Relaxed surfaces of Ti3SiO (Cmcm)

Miller indices refer to the conventional cell with roughly a = 3.2 Å, b = 10.3 Å, c = 8.0 Å. A slab's termination, or an adsorbate's site, needn't be the most stable one. Unless it was free, the lattice is the bulk crystal's, which may come from another functional.

A (130) slab with N added as an adsorbate (NO8Si8Ti24), relaxed in RPBE with the first 20 atoms held:
41
Lattice="7.1024 0 0 0 8.0304 0 0 0 22.8358" pbc="T T F"
Si 2.076 6.023 5.986
Ti 7.065 4.479 6.508
Ti 4.61 6.023 6.504
Ti 7.065 7.567 6.508
O 4.961 0.033 6.564
O 4.961 3.982 6.564
Si 0.869 2.008 6.797
Ti 2.906 0.381 6.925
Ti 2.906 3.635 6.925
Ti 5.388 2.008 7.069
Si 6.921 6.023 8.46
Ti 2.392 6.023 8.611
Ti 4.922 4.402 8.819
Ti 4.922 7.643 8.819
O 2.787 0.012 9.006
O 2.787 4.004 9.006
Ti 0.669 0.441 9.132
Ti 0.669 3.574 9.132
Ti 3.222 2.008 9.363
Si 5.776 2.008 9.541
Si 4.782 6.023 10.838
Ti 0.239 6.023 10.97
Ti 2.774 4.433 11.193
Ti 2.774 7.612 11.193
O 0.67 4.026 11.354
O 0.67 8.019 11.354
Ti 5.645 0.396 11.523
Ti 5.645 3.619 11.523
Ti 1.054 2.008 11.756
Si 3.61 2.007 11.845
Si 2.734 6.023 13.434
Ti 5.305 6.023 13.373
Ti 0.589 4.51 13.566
Ti 0.588 7.536 13.566
O 5.535 0.106 13.714
O 5.535 3.909 13.714
Ti 3.507 0.465 13.798
Ti 3.506 3.551 13.798
Ti 6.015 2.008 13.884
Si 1.411 2.008 14.404
N 6.954 6.023 14.457

A (130) slab with N added as an adsorbate (NO8Si8Ti24), relaxed in r2SCAN with the first 20 atoms held:
41
Lattice="7.0132 0 0 0 7.9403 0 0 0 22.7249" pbc="T T F"
Si 2.046 5.955 5.972
Ti 6.962 4.431 6.496
Ti 4.544 5.955 6.489
Ti 6.962 7.479 6.496
O 4.891 0.027 6.576
O 4.891 3.944 6.576
Si 0.846 1.985 6.777
Ti 2.864 0.38 6.91
Ti 2.864 3.59 6.91
Ti 5.309 1.985 7.047
Si 6.836 5.955 8.432
Ti 2.359 5.955 8.569
Ti 4.859 4.353 8.782
Ti 4.859 7.557 8.782
O 2.752 0.011 8.966
O 2.752 3.959 8.966
Ti 0.66 0.433 9.096
Ti 0.66 3.537 9.096
Ti 3.178 1.985 9.317
Si 5.701 1.985 9.49
Si 4.729 5.955 10.742
Ti 0.228 5.955 10.893
Ti 2.75 4.419 11.123
Ti 2.75 7.492 11.123
O 0.645 3.986 11.262
O 0.645 7.924 11.262
Ti 5.532 0.407 11.466
Ti 5.532 3.563 11.466
Ti 1.005 1.985 11.616
Si 3.526 1.985 11.781
Ti 5.145 5.955 13.165
Ti 0.615 4.338 13.313
Ti 0.615 7.572 13.313
Si 2.613 5.955 13.481
O 5.632 4.039 13.567
O 5.632 7.871 13.567
Ti 3.498 0.541 13.831
Ti 3.498 3.43 13.83
Ti 5.898 1.985 13.867
Si 1.316 1.985 14.197
N 4.269 1.985 14.829

A (130) slab with N added as an adsorbate (NO8Si8Ti24), relaxed in r2SCAN with the first 20 atoms held:
41
Lattice="7.0132 0 0 0 7.9403 0 0 0 22.7249" pbc="T T F"
Si 2.046 5.955 5.972
Ti 6.962 4.431 6.496
Ti 4.544 5.955 6.489
Ti 6.962 7.479 6.496
O 4.891 0.027 6.576
O 4.891 3.944 6.576
Si 0.846 1.985 6.777
Ti 2.864 0.38 6.91
Ti 2.864 3.59 6.91
Ti 5.309 1.985 7.047
Si 6.836 5.955 8.432
Ti 2.359 5.955 8.569
Ti 4.859 4.353 8.782
Ti 4.859 7.557 8.782
O 2.752 0.011 8.966
O 2.752 3.959 8.966
Ti 0.66 0.433 9.096
Ti 0.66 3.537 9.096
Ti 3.178 1.985 9.317
Si 5.701 1.985 9.49
Si 4.732 5.955 10.772
Ti 0.248 5.956 10.91
Ti 2.748 4.38 11.121
Ti 2.748 7.531 11.121
O 0.669 3.979 11.285
O 0.669 7.932 11.285
Ti 5.582 0.392 11.446
Ti 5.582 3.579 11.445
Ti 1.057 1.985 11.684
Si 3.573 1.986 11.764
Si 2.713 5.956 13.342
Ti 5.246 5.955 13.272
Ti 0.587 4.459 13.465
Ti 0.587 7.452 13.465
O 5.493 0.102 13.59
O 5.493 3.87 13.59
Ti 3.485 0.462 13.702
Ti 3.486 3.509 13.702
Ti 5.953 1.986 13.791
Si 1.404 1.984 14.304
N 6.87 5.956 14.351
